Relaxed structures from a DFT study of N at the (21-31) twin boundary in hcp Ru

They can include metastable forms and reference structures, such as a clean host or a free molecule. Learned potentials proposed many of the starting structures, and made any amorphous part.

A periodic cell (NRu168), relaxed in r2SCAN with the first 24 atoms held:
169
Lattice="8.6692 6.1701 0 -6.474 6.1701 0 0 0 24.8674" pbc="T T T"
Ru -2.416 6.273 0.571
Ru 2.632 6.273 0.571
Ru 7.68 6.273 0.571
Ru -1.919 2.56 0.914
Ru 3.129 2.56 0.914
Ru 1.702 8.73 0.914
Ru -0.534 4.715 1.592
Ru 4.514 4.715 1.592
Ru 3.087 10.885 1.592
Ru 0.551 2.303 1.689
Ru -0.875 8.473 1.689
Ru 4.173 8.473 1.689
Ru -2.361 2.955 23.524
Ru 2.687 2.955 23.524
Ru -3.431 5.287 23.465
Ru 1.617 5.287 23.465
Ru 6.665 5.287 23.465
Ru 1.261 9.125 23.524
Ru 0.234 3.251 24.295
Ru -1.192 9.421 24.295
Ru 3.856 9.421 24.295
Ru -5.105 6.892 24.648
Ru -0.057 6.892 24.648
Ru 4.99 6.892 24.648
Ru -3.02 4.418 2.399
Ru 2.028 4.418 2.399
Ru 0.602 10.589 2.4
Ru -4.119 6.798 2.51
Ru 0.929 6.798 2.51
Ru 5.976 6.797 2.51
Ru -0.165 0.371 3.259
Ru -1.591 6.54 3.259
Ru 3.457 6.54 3.259
Ru -1.248 2.77 3.474
Ru 3.799 2.768 3.474
Ru 2.373 8.94 3.473
Ru 1.27 2.478 4.157
Ru -0.155 8.647 4.157
Ru 4.892 8.648 4.156
Ru -4.868 4.883 4.259
Ru 0.179 4.881 4.255
Ru 5.228 4.88 4.255
Ru -2.348 4.595 4.99
Ru 2.701 4.594 4.988
Ru 1.275 10.764 4.992
Ru -3.412 6.992 5.136
Ru 1.636 6.991 5.136
Ru 6.685 6.992 5.135
Ru 0.537 0.536 5.86
Ru -0.893 6.704 5.854
Ru 4.158 6.704 5.851
Ru -0.542 2.956 6.014
Ru -1.968 9.124 6.016
Ru 3.08 9.125 6.015
Ru 1.986 2.647 6.732
Ru 0.561 8.817 6.728
Ru 5.607 8.819 6.726
Ru -4.148 5.068 6.882
Ru 0.902 5.07 6.874
Ru 5.952 5.065 6.876
Ru -1.625 4.784 7.626
Ru 3.429 4.785 7.617
Ru 2.005 10.954 7.623
Ru 2.376 7.184 7.75
Ru -2.677 7.177 7.757
Ru 7.422 7.18 7.75
Ru -5.205 6.887 8.483
Ru -0.164 6.89 8.474
Ru 4.89 6.889 8.469
Ru 0.174 3.131 8.589
Ru -1.249 9.302 8.587
Ru 3.795 9.306 8.59
Ru -2.334 2.843 9.268
Ru 2.726 2.844 9.277
Ru 1.301 9.011 9.275
Ru -3.465 5.233 9.546
Ru 1.591 5.228 9.509
Ru 6.65 5.225 9.521
Ru -0.956 4.947 10.246
Ru 4.119 4.946 10.239
Ru -0.573 1.16 10.317
Ru 3.068 7.315 10.346
Ru 2.687 11.112 10.289
Ru -2.006 7.313 10.352
Ru 0.935 3.351 11.036
Ru 0.547 7.091 11.027
Ru 5.607 7.085 11.033
Ru -4.526 7.185 11.107
Ru -0.499 9.437 11.062
Ru 4.538 9.421 11.062
Ru -1.676 2.969 11.843
Ru 3.452 2.997 11.836
Ru 1.954 9.101 11.861
Ru 7.245 5.428 12.2
Ru -2.839 5.473 12.22
Ru 2.224 5.481 12.217
N 1.081 1.614 12.9
Ru -0.427 6.009 12.997
Ru 4.628 6.024 13.013
Ru -5.53 5.818 13.083
Ru 0.514 3.554 13.386
Ru 4.205 9.646 13.355
Ru -0.877 9.727 13.37
Ru -0.891 1.435 14.008
Ru -2.282 7.604 14.031
Ru 2.744 7.584 14.046
Ru -1.951 3.858 14.126
Ru 3.122 3.862 14.113
Ru 1.689 10.003 14.126
Ru 1.653 1.721 14.848
Ru 0.185 7.878 14.846
Ru 1.281 5.504 14.946
Ru 5.246 7.873 14.865
Ru -3.741 5.472 14.975
Ru 6.332 5.506 14.955
Ru -1.242 5.783 15.705
Ru 3.804 5.778 15.707
Ru 2.372 11.94 15.72
Ru -0.168 3.385 15.934
Ru -1.588 9.549 15.921
Ru 3.467 9.546 15.93
Ru -2.683 3.675 16.613
Ru 2.36 3.663 16.59
Ru 0.94 9.848 16.598
Ru -3.018 7.439 16.702
Ru 2.03 7.442 16.706
Ru 7.085 7.446 16.71
Ru -0.49 7.737 17.441
Ru 4.556 7.736 17.443
Ru 0.927 1.558 17.454
Ru -4.479 5.336 17.59
Ru 0.575 5.339 17.578
Ru 5.618 5.341 17.582
Ru -1.956 5.637 18.302
Ru 3.093 5.637 18.303
Ru 1.664 11.802 18.308
Ru -0.878 3.217 18.471
Ru 4.167 3.217 18.459
Ru 2.742 9.386 18.464
Ru -3.409 3.529 19.178
Ru 1.639 3.53 19.175
Ru 0.209 9.699 19.175
Ru -3.753 7.285 19.326
Ru 1.294 7.281 19.325
Ru 6.343 7.283 19.326
Ru 0.193 1.401 20.077
Ru -1.234 7.572 20.073
Ru 3.813 7.569 20.075
Ru -5.227 5.179 20.203
Ru -0.179 5.179 20.201
Ru 4.867 5.179 20.202
Ru -2.697 5.477 20.918
Ru 2.351 5.476 20.919
Ru 7.398 5.477 20.922
Ru -1.61 3.06 21.041
Ru 3.439 3.06 21.038
Ru 2.011 9.229 21.038
Ru 0.886 3.359 21.724
Ru -0.54 9.53 21.722
Ru 4.506 9.529 21.725
Ru -4.453 7.151 21.974
Ru 0.595 7.153 21.972
Ru 5.642 7.152 21.974
Ru -0.497 1.269 22.706
Ru -1.923 7.44 22.704
Ru 3.124 7.44 22.705
Ru -0.885 5.055 22.8
Ru 4.162 5.054 22.801
Ru 2.735 11.224 22.802

A periodic cell (NRu167), relaxed in r2SCAN with the first 24 atoms held:
168
Lattice="8.6692 6.1701 0 -6.474 6.1701 0 0 0 24.8674" pbc="T T T"
Ru -2.416 6.273 0.571
Ru 2.632 6.273 0.571
Ru 7.68 6.273 0.571
Ru -1.919 2.56 0.914
Ru 3.129 2.56 0.914
Ru 1.702 8.73 0.914
Ru -0.534 4.715 1.592
Ru 4.514 4.715 1.592
Ru 3.087 10.885 1.592
Ru 0.551 2.303 1.689
Ru -0.875 8.473 1.689
Ru 4.173 8.473 1.689
Ru -2.361 2.955 23.524
Ru 2.687 2.955 23.524
Ru -3.431 5.287 23.465
Ru 1.617 5.287 23.465
Ru 6.665 5.287 23.465
Ru 1.261 9.125 23.524
Ru 0.234 3.251 24.295
Ru -1.192 9.421 24.295
Ru 3.856 9.421 24.295
Ru -5.105 6.892 24.648
Ru -0.057 6.892 24.648
Ru 4.99 6.892 24.648
Ru -3.017 4.409 2.409
Ru 2.029 4.408 2.408
Ru 0.602 10.578 2.406
Ru -4.119 6.789 2.517
Ru 0.927 6.789 2.519
Ru 5.977 6.79 2.517
Ru -0.166 0.359 3.265
Ru -1.591 6.528 3.27
Ru 3.455 6.527 3.264
Ru -1.251 2.75 3.485
Ru 3.796 2.75 3.483
Ru 2.37 8.919 3.482
Ru 1.264 2.458 4.173
Ru -0.16 8.628 4.167
Ru 4.888 8.627 4.167
Ru -4.87 4.862 4.261
Ru 0.175 4.861 4.269
Ru 5.224 4.863 4.265
Ru -2.347 4.568 5.009
Ru 2.694 4.571 5.001
Ru 1.273 10.739 5.001
Ru -3.415 6.967 5.149
Ru 1.63 6.964 5.143
Ru 6.678 6.967 5.141
Ru 0.533 0.507 5.861
Ru -0.893 6.674 5.869
Ru 4.147 6.671 5.869
Ru -1.975 9.098 6.029
Ru 3.072 9.088 6.028
Ru -0.536 2.932 6.066
Ru 1.981 2.619 6.746
Ru 0.556 8.773 6.746
Ru 5.604 8.789 6.74
Ru -4.149 5.039 6.89
Ru 0.903 5.031 6.916
Ru 5.941 5.025 6.888
Ru 3.417 4.736 7.65
Ru 1.998 10.919 7.629
Ru -1.627 4.756 7.658
Ru -2.675 7.142 7.773
Ru 2.356 7.127 7.785
Ru 7.414 7.138 7.763
Ru -0.168 6.834 8.518
Ru 4.879 6.849 8.466
Ru -5.222 6.851 8.494
Ru 0.167 3.074 8.627
Ru -1.253 9.252 8.599
Ru 3.79 9.271 8.588
Ru -2.334 2.793 9.271
Ru 2.722 2.752 9.301
Ru 1.284 8.983 9.282
Ru 6.65 5.207 9.541
Ru 1.552 5.091 9.636
Ru -3.46 5.191 9.562
Ru 4.125 4.904 10.228
Ru -0.98 4.842 10.346
Ru 3.066 7.306 10.32
Ru 2.675 11.064 10.264
Ru -0.578 1.132 10.368
Ru -2.005 7.281 10.406
Ru 5.58 7.039 11.024
Ru -4.511 7.056 11.004
Ru 0.54 7.081 11.049
Ru -0.525 9.4 11.085
Ru 4.509 9.376 11.081
N 1.584 4.005 11.418
Ru 3.248 2.964 11.835
Ru -1.76 2.916 11.854
Ru 1.942 9.089 11.87
Ru 7.289 5.446 12.216
Ru -2.841 5.463 12.232
Ru 2.313 5.621 12.228
Ru 0.613 3.532 13.041
Ru -5.497 6.052 13
Ru -0.459 6.064 12.994
Ru 4.668 6.095 13.045
Ru -0.92 9.778 13.334
Ru 4.125 9.772 13.35
Ru -0.873 1.479 13.99
Ru -2.312 7.631 14.004
Ru -1.902 3.891 14.079
Ru 3.13 3.9 14.134
Ru 2.761 7.657 14.068
Ru 1.661 10.05 14.126
Ru 1.609 1.779 14.781
Ru 0.178 7.932 14.823
Ru 5.245 7.948 14.845
Ru 1.261 5.525 14.905
Ru -3.762 5.555 14.924
Ru 6.34 5.562 14.955
Ru -1.25 5.825 15.684
Ru 3.803 5.827 15.702
Ru 2.38 12.001 15.679
Ru -0.144 3.428 15.853
Ru -1.584 9.598 15.913
Ru 3.461 9.599 15.915
Ru -2.673 3.722 16.566
Ru 2.367 3.725 16.577
Ru 0.939 9.89 16.594
Ru -3.027 7.484 16.674
Ru 2.018 7.474 16.677
Ru 7.081 7.487 16.68
Ru 0.93 1.612 17.407
Ru -0.5 7.771 17.418
Ru 4.551 7.779 17.428
Ru -4.476 5.381 17.56
Ru 0.568 5.373 17.552
Ru 5.619 5.38 17.57
Ru -1.955 5.672 18.281
Ru 3.089 5.669 18.286
Ru 1.668 11.84 18.285
Ru 4.167 3.245 18.45
Ru -0.876 3.252 18.431
Ru 2.74 9.418 18.455
Ru -3.407 3.561 19.157
Ru 1.635 3.561 19.158
Ru 0.209 9.729 19.165
Ru -3.757 7.313 19.306
Ru 1.291 7.309 19.311
Ru 6.341 7.314 19.31
Ru 0.192 1.427 20.056
Ru -1.237 7.594 20.061
Ru 3.812 7.595 20.063
Ru -5.228 5.203 20.188
Ru -0.182 5.201 20.186
Ru 4.866 5.202 20.192
Ru -2.698 5.497 20.906
Ru 2.349 5.495 20.909
Ru 7.398 5.497 20.907
Ru -1.611 3.08 21.024
Ru 3.435 3.079 21.028
Ru 2.01 9.249 21.029
Ru 0.886 3.374 21.712
Ru -0.541 9.544 21.715
Ru 4.509 9.546 21.712
Ru -4.453 7.164 21.963
Ru 0.595 7.162 21.963
Ru 5.643 7.164 21.963
Ru -0.496 1.28 22.691
Ru -1.923 7.449 22.693
Ru 3.126 7.449 22.696
Ru -0.886 5.061 22.79
Ru 4.162 5.062 22.793
Ru 2.736 11.232 22.791

A slab (NRu168, net moment 5.4 μB), relaxed in r2SCAN with the first 24 atoms held:
169
Lattice="8.6692 6.1701 0 -6.474 6.1701 0 0 0 36.56" pbc="T T F"
Ru -3.426 5.297 16.71
Ru 1.621 5.297 16.71
Ru 6.669 5.297 16.71
Ru -2.357 2.965 16.772
Ru 2.691 2.965 16.772
Ru 1.265 9.135 16.772
Ru 0.242 3.263 17.549
Ru -1.184 9.433 17.549
Ru 3.864 9.433 17.549
Ru -5.107 6.9 17.895
Ru -0.059 6.9 17.895
Ru 4.989 6.9 17.895
Ru -2.416 6.271 18.692
Ru 2.632 6.271 18.692
Ru 7.679 6.271 18.692
Ru -1.924 2.556 19.03
Ru 3.123 2.556 19.03
Ru 1.697 8.726 19.03
Ru -0.541 4.71 19.712
Ru 4.506 4.71 19.712
Ru 3.08 10.88 19.712
Ru 0.541 2.297 19.809
Ru -0.885 8.467 19.809
Ru 4.162 8.467 19.809
Ru -5.607 5.982 6.496
Ru -0.56 5.982 6.496
Ru 4.488 5.982 6.496
Ru 0.576 3.576 6.623
Ru -0.851 9.746 6.623
Ru 4.197 9.746 6.623
Ru -1.929 3.941 7.255
Ru 3.119 3.941 7.255
Ru 1.692 10.111 7.255
Ru -0.891 1.531 7.42
Ru -2.317 7.701 7.42
Ru 2.73 7.701 7.42
Ru 1.646 1.753 8.109
Ru 0.22 7.923 8.11
Ru 5.267 7.923 8.11
Ru -3.785 5.565 8.198
Ru 1.263 5.565 8.198
Ru 6.31 5.565 8.198
Ru -1.262 5.819 8.943
Ru 3.785 5.819 8.943
Ru 2.359 11.989 8.943
Ru -0.165 3.411 9.081
Ru -1.591 9.581 9.081
Ru 3.457 9.581 9.081
Ru -2.7 3.725 9.814
Ru 2.347 3.725 9.814
Ru 0.921 9.895 9.814
Ru -3.04 7.487 9.978
Ru 2.008 7.487 9.978
Ru 7.055 7.487 9.978
Ru 0.909 1.616 10.702
Ru -0.517 7.786 10.702
Ru 4.53 7.786 10.702
Ru -4.491 5.386 10.828
Ru 0.556 5.386 10.828
Ru 5.604 5.386 10.828
Ru -1.967 5.671 11.558
Ru 3.081 5.671 11.558
Ru 1.655 11.841 11.558
Ru -0.89 3.261 11.707
Ru 4.158 3.261 11.707
Ru 2.732 9.431 11.707
Ru -3.419 3.568 12.402
Ru 1.629 3.568 12.402
Ru 0.202 9.739 12.402
Ru -3.765 7.316 12.571
Ru 1.283 7.316 12.571
Ru 6.331 7.316 12.571
Ru 0.184 1.429 13.315
Ru -1.242 7.599 13.315
Ru 3.806 7.599 13.315
Ru -5.232 5.205 13.444
Ru -0.185 5.205 13.444
Ru 4.863 5.205 13.444
Ru -2.7 5.505 14.168
Ru 2.348 5.504 14.168
Ru 7.395 5.505 14.168
Ru -1.617 3.084 14.281
Ru 3.43 3.084 14.281
Ru 2.004 9.254 14.281
Ru 0.881 3.383 14.972
Ru -0.545 9.553 14.972
Ru 4.503 9.553 14.972
Ru -4.456 7.173 15.223
Ru 0.591 7.173 15.223
Ru 5.639 7.173 15.223
Ru -0.496 1.285 15.956
Ru -0.885 5.07 16.049
Ru 4.163 5.07 16.049
Ru -1.922 7.455 15.956
Ru 3.125 7.455 15.956
Ru 2.737 11.24 16.049
Ru -3.025 4.408 20.517
Ru 2.024 4.407 20.519
Ru 0.597 10.577 20.518
Ru -4.124 6.786 20.629
Ru 0.923 6.786 20.627
Ru 5.97 6.785 20.627
Ru -0.169 0.356 21.38
Ru -1.595 6.526 21.379
Ru 3.451 6.525 21.377
Ru -1.254 2.749 21.591
Ru 3.795 2.749 21.594
Ru 2.368 8.919 21.593
Ru 1.266 2.455 22.278
Ru -0.161 8.624 22.278
Ru 4.888 8.623 22.279
Ru -4.869 4.86 22.369
Ru 0.179 4.863 22.371
Ru 5.227 4.861 22.371
Ru -2.346 4.568 23.107
Ru 2.704 4.566 23.114
Ru 1.276 10.736 23.112
Ru -3.411 6.969 23.263
Ru 1.635 6.969 23.262
Ru 6.683 6.967 23.261
Ru 0.54 0.505 23.978
Ru -0.89 6.674 23.986
Ru 4.16 6.673 23.979
Ru -0.535 2.926 24.148
Ru -1.961 9.094 24.156
Ru 3.082 9.096 24.152
Ru 1.991 2.622 24.864
Ru 0.562 8.795 24.865
Ru 5.611 8.792 24.861
Ru -4.134 5.031 24.989
Ru 0.91 5.032 24.993
Ru 5.957 5.031 24.991
Ru -1.614 4.739 25.726
Ru 3.438 4.736 25.739
Ru 2.01 10.915 25.728
Ru 2.368 7.143 25.859
Ru 7.42 7.147 25.86
Ru -2.686 7.151 25.886
Ru -5.19 6.836 26.597
Ru -0.152 6.843 26.584
Ru 4.897 6.847 26.573
Ru 0.172 3.087 26.738
Ru 3.802 9.259 26.744
Ru -1.253 9.252 26.764
Ru -2.336 2.768 27.477
Ru 2.7 2.79 27.476
Ru 1.292 8.939 27.475
Ru -3.433 5.16 27.611
Ru 1.626 5.19 27.614
Ru 6.667 5.18 27.618
Ru -0.895 4.919 28.31
Ru -0.549 1.117 28.443
Ru 4.152 4.916 28.373
Ru 3.114 7.28 28.442
Ru 2.718 11.099 28.355
Ru -1.948 7.295 28.483
Ru 0.58 7.062 29.137
Ru 5.606 7.058 29.149
Ru -4.556 7.061 29.167
Ru 0.909 3.343 29.304
Ru -0.442 9.477 29.297
Ru 4.562 9.457 29.302
Ru 2.036 9.087 29.94
Ru -1.603 2.939 29.96
Ru 3.338 2.967 29.978
Ru -2.638 5.289 30.058
Ru 2.361 5.375 30.076
Ru 7.384 5.352 30.069
N -2.95 7.202 30.358

A slab (NRu168, net moment 6.9 μB), relaxed in r2SCAN with the first 24 atoms held:
169
Lattice="8.6692 6.1701 0 -6.474 6.1701 0 0 0 36.56" pbc="T T F"
Ru -3.426 5.297 16.71
Ru 1.621 5.297 16.71
Ru 6.669 5.297 16.71
Ru -2.357 2.965 16.772
Ru 2.691 2.965 16.772
Ru 1.265 9.135 16.772
Ru 0.242 3.263 17.549
Ru -1.184 9.433 17.549
Ru 3.864 9.433 17.549
Ru -5.107 6.9 17.895
Ru -0.059 6.9 17.895
Ru 4.989 6.9 17.895
Ru -2.416 6.271 18.692
Ru 2.632 6.271 18.692
Ru 7.679 6.271 18.692
Ru -1.924 2.556 19.03
Ru 3.123 2.556 19.03
Ru 1.697 8.726 19.03
Ru -0.541 4.71 19.712
Ru 4.506 4.71 19.712
Ru 3.08 10.88 19.712
Ru 0.541 2.297 19.809
Ru -0.885 8.467 19.809
Ru 4.162 8.467 19.809
Ru -5.607 5.982 6.496
Ru -0.56 5.982 6.496
Ru 4.488 5.982 6.496
Ru 0.576 3.576 6.623
Ru -0.851 9.746 6.623
Ru 4.197 9.746 6.623
Ru -1.929 3.941 7.255
Ru 3.119 3.941 7.255
Ru 1.692 10.111 7.255
Ru -0.891 1.531 7.42
Ru -2.317 7.701 7.42
Ru 2.73 7.701 7.42
Ru 1.646 1.752 8.11
Ru 0.22 7.923 8.109
Ru 5.268 7.923 8.11
Ru -3.785 5.565 8.198
Ru 1.263 5.565 8.198
Ru 6.31 5.565 8.198
Ru -1.262 5.819 8.943
Ru 3.785 5.819 8.943
Ru 2.359 11.989 8.943
Ru -0.165 3.411 9.081
Ru -1.591 9.581 9.081
Ru 3.457 9.581 9.081
Ru -2.7 3.725 9.814
Ru 2.347 3.725 9.814
Ru 0.921 9.895 9.814
Ru -3.04 7.486 9.978
Ru 2.008 7.486 9.978
Ru 7.055 7.486 9.978
Ru 0.909 1.616 10.702
Ru -0.517 7.786 10.702
Ru 4.53 7.786 10.702
Ru -4.491 5.386 10.828
Ru 0.556 5.386 10.828
Ru 5.604 5.386 10.828
Ru -1.967 5.671 11.558
Ru 3.081 5.671 11.558
Ru 1.655 11.841 11.558
Ru -0.89 3.261 11.707
Ru 4.158 3.261 11.707
Ru 2.732 9.431 11.707
Ru -3.419 3.568 12.402
Ru 1.629 3.568 12.402
Ru 0.202 9.738 12.402
Ru -3.765 7.316 12.571
Ru 1.283 7.316 12.571
Ru 6.331 7.316 12.571
Ru 0.184 1.429 13.315
Ru -1.242 7.599 13.315
Ru 3.806 7.599 13.315
Ru -5.232 5.205 13.444
Ru -0.184 5.205 13.444
Ru 4.863 5.205 13.444
Ru -2.7 5.505 14.167
Ru 2.347 5.504 14.168
Ru 7.395 5.505 14.168
Ru -1.617 3.084 14.281
Ru 3.43 3.084 14.281
Ru 2.004 9.254 14.281
Ru 0.882 3.382 14.972
Ru -0.545 9.553 14.972
Ru 4.503 9.552 14.972
Ru -4.456 7.173 15.223
Ru 0.592 7.173 15.223
Ru 5.639 7.173 15.223
Ru -0.496 1.285 15.957
Ru -0.884 5.07 16.049
Ru 4.163 5.07 16.049
Ru -1.922 7.455 15.956
Ru 3.125 7.455 15.956
Ru 2.737 11.24 16.049
Ru -3.024 4.407 20.518
Ru 2.024 4.406 20.518
Ru 0.596 10.577 20.517
Ru -4.124 6.785 20.628
Ru 0.923 6.785 20.628
Ru 5.97 6.785 20.627
Ru -0.17 0.355 21.378
Ru -1.595 6.525 21.378
Ru 3.452 6.526 21.376
Ru -1.253 2.748 21.596
Ru 3.793 2.749 21.594
Ru 2.367 8.919 21.592
Ru 1.266 2.453 22.281
Ru -0.161 8.624 22.278
Ru 4.886 8.622 22.278
Ru -4.869 4.862 22.37
Ru 0.178 4.861 22.369
Ru 5.225 4.863 22.37
Ru -2.344 4.566 23.11
Ru 2.7 4.566 23.112
Ru 1.275 10.736 23.11
Ru -3.411 6.969 23.26
Ru 1.636 6.967 23.259
Ru 6.685 6.967 23.261
Ru 0.541 0.504 23.982
Ru -0.889 6.673 23.979
Ru 4.16 6.674 23.983
Ru 3.082 9.097 24.15
Ru -0.537 2.926 24.154
Ru -1.964 9.097 24.155
Ru 1.99 2.626 24.864
Ru 0.566 8.791 24.86
Ru 5.614 8.794 24.855
Ru -4.139 5.03 24.989
Ru 0.916 5.028 24.999
Ru 5.958 5.028 24.992
Ru -1.612 4.741 25.729
Ru 3.429 4.741 25.741
Ru 2.005 10.913 25.729
Ru 2.366 7.135 25.866
Ru 7.415 7.148 25.868
Ru -2.684 7.15 25.863
Ru -5.203 6.845 26.585
Ru 4.892 6.845 26.575
Ru -0.169 6.851 26.578
Ru 3.799 9.263 26.735
Ru 0.193 3.087 26.75
Ru -1.258 9.261 26.753
Ru -2.33 2.769 27.476
Ru 2.711 2.772 27.494
Ru 1.284 8.944 27.472
Ru -3.421 5.161 27.61
Ru 1.613 5.195 27.617
Ru 6.66 5.177 27.615
Ru -0.894 4.915 28.337
Ru 4.131 4.935 28.347
Ru 2.71 11.096 28.348
Ru -1.968 7.272 28.435
Ru 3.122 7.296 28.434
Ru -0.509 1.119 28.458
Ru -4.481 7.001 29.135
Ru 0.557 7.064 29.121
Ru 5.62 7.054 29.138
Ru -0.461 9.477 29.32
Ru 4.567 9.463 29.292
Ru 0.832 3.276 29.446
Ru -1.627 2.923 29.95
Ru 3.575 2.929 29.939
Ru 2.036 9.078 29.936
Ru -2.716 5.344 30.061
Ru 7.391 5.346 30.069
Ru 2.246 5.503 30.146
N 2.098 3.74 30.831

A slab (NRu168, net moment 9.3 μB), relaxed in r2SCAN with the first 24 atoms held:
169
Lattice="8.6692 6.1701 0 -6.474 6.1701 0 0 0 36.56" pbc="T T F"
Ru -3.426 5.297 16.71
Ru 1.621 5.297 16.71
Ru 6.669 5.297 16.71
Ru -2.357 2.965 16.772
Ru 2.691 2.965 16.772
Ru 1.265 9.135 16.772
Ru 0.242 3.263 17.549
Ru -1.184 9.433 17.549
Ru 3.864 9.433 17.549
Ru -5.107 6.9 17.895
Ru -0.059 6.9 17.895
Ru 4.989 6.9 17.895
Ru -2.416 6.271 18.692
Ru 2.632 6.271 18.692
Ru 7.679 6.271 18.692
Ru -1.924 2.556 19.03
Ru 3.123 2.556 19.03
Ru 1.697 8.726 19.03
Ru -0.541 4.71 19.712
Ru 4.506 4.71 19.712
Ru 3.08 10.88 19.712
Ru 0.541 2.297 19.809
Ru -0.885 8.467 19.809
Ru 4.162 8.467 19.809
Ru -5.607 5.982 6.496
Ru -0.56 5.982 6.496
Ru 4.488 5.982 6.496
Ru 0.576 3.576 6.623
Ru -0.851 9.746 6.623
Ru 4.197 9.746 6.623
Ru -1.929 3.941 7.255
Ru 3.118 3.941 7.255
Ru 1.692 10.111 7.255
Ru -0.891 1.531 7.42
Ru -2.317 7.701 7.42
Ru 2.73 7.701 7.42
Ru 1.646 1.753 8.109
Ru 0.22 7.923 8.11
Ru 5.267 7.923 8.11
Ru -3.785 5.565 8.198
Ru 1.262 5.565 8.198
Ru 6.31 5.565 8.198
Ru -1.263 5.819 8.943
Ru 3.785 5.819 8.943
Ru 2.359 11.989 8.943
Ru -0.165 3.411 9.081
Ru -1.591 9.581 9.081
Ru 3.457 9.581 9.081
Ru -2.701 3.725 9.814
Ru 2.347 3.725 9.814
Ru 0.921 9.895 9.814
Ru -3.04 7.487 9.978
Ru 2.008 7.487 9.978
Ru 7.055 7.487 9.978
Ru 0.909 1.616 10.702
Ru -0.517 7.786 10.702
Ru 4.53 7.786 10.702
Ru -4.491 5.386 10.828
Ru 0.556 5.386 10.828
Ru 5.604 5.386 10.828
Ru -1.967 5.671 11.558
Ru 3.081 5.671 11.558
Ru 1.655 11.841 11.558
Ru -0.89 3.261 11.707
Ru 4.158 3.261 11.707
Ru 2.732 9.431 11.707
Ru -3.419 3.568 12.402
Ru 1.628 3.568 12.402
Ru 0.202 9.739 12.402
Ru -3.765 7.316 12.571
Ru 1.283 7.316 12.571
Ru 6.331 7.316 12.571
Ru 0.184 1.429 13.315
Ru -1.242 7.599 13.315
Ru 3.806 7.599 13.315
Ru -5.232 5.205 13.444
Ru -0.185 5.205 13.444
Ru 4.863 5.206 13.444
Ru -2.7 5.505 14.168
Ru 2.347 5.504 14.168
Ru 7.395 5.505 14.168
Ru -1.617 3.084 14.281
Ru 3.431 3.084 14.281
Ru 2.004 9.254 14.281
Ru 0.882 3.382 14.972
Ru -0.545 9.553 14.972
Ru 4.503 9.553 14.972
Ru -4.456 7.173 15.223
Ru 0.591 7.173 15.223
Ru 5.639 7.173 15.223
Ru -0.496 1.285 15.956
Ru -0.884 5.07 16.049
Ru 4.163 5.07 16.049
Ru -1.923 7.455 15.956
Ru 3.125 7.455 15.956
Ru 2.737 11.24 16.049
Ru -3.024 4.407 20.518
Ru 2.024 4.407 20.519
Ru 0.597 10.577 20.518
Ru -4.124 6.786 20.629
Ru 0.923 6.785 20.626
Ru 5.97 6.785 20.624
Ru -0.169 0.355 21.381
Ru -1.595 6.526 21.378
Ru 3.452 6.525 21.376
Ru -1.252 2.75 21.596
Ru 3.795 2.749 21.593
Ru 2.367 8.919 21.591
Ru 1.268 2.454 22.279
Ru -0.161 8.624 22.277
Ru 4.887 8.623 22.277
Ru -4.868 4.863 22.371
Ru 0.179 4.862 22.372
Ru 5.227 4.862 22.37
Ru -2.344 4.567 23.111
Ru 2.702 4.565 23.113
Ru 1.276 10.737 23.11
Ru -3.411 6.968 23.261
Ru 1.636 6.967 23.26
Ru 6.685 6.968 23.261
Ru 0.54 0.505 23.979
Ru -0.887 6.673 23.983
Ru 4.161 6.673 23.979
Ru -0.536 2.924 24.15
Ru -1.963 9.095 24.155
Ru 3.081 9.095 24.152
Ru 1.991 2.622 24.866
Ru 0.564 8.795 24.86
Ru 5.611 8.793 24.858
Ru -4.136 5.035 24.993
Ru 0.911 5.031 24.997
Ru 5.956 5.029 24.99
Ru -1.612 4.739 25.735
Ru 3.431 4.736 25.739
Ru 2.01 10.915 25.728
Ru -2.676 7.142 25.866
Ru 2.367 7.146 25.854
Ru 7.414 7.149 25.859
Ru -0.152 6.842 26.58
Ru 4.888 6.849 26.568
Ru -5.196 6.852 26.595
Ru -1.25 9.252 26.748
Ru 3.799 9.262 26.74
Ru 0.192 3.077 26.768
Ru -2.34 2.772 27.475
Ru 2.717 2.765 27.469
Ru 1.285 8.95 27.471
Ru -3.425 5.171 27.623
Ru 1.621 5.166 27.633
Ru 6.663 5.18 27.613
Ru -0.565 1.104 28.427
Ru -0.912 4.924 28.352
Ru 4.141 4.919 28.357
Ru -1.936 7.276 28.444
Ru 3.095 7.283 28.427
Ru 2.723 11.103 28.353
Ru 5.599 7.035 29.139
Ru 0.567 7.09 29.14
Ru -4.54 7.041 29.217
Ru 4.559 9.445 29.287
Ru -0.445 9.503 29.326
Ru 0.878 3.315 29.36
Ru 3.506 2.923 29.916
Ru 2.048 9.104 29.938
Ru -1.644 2.914 29.952
Ru -2.693 5.29 30.075
Ru 7.394 5.35 30.064
Ru 2.337 5.479 30.076
N 1.877 2.246 30.623
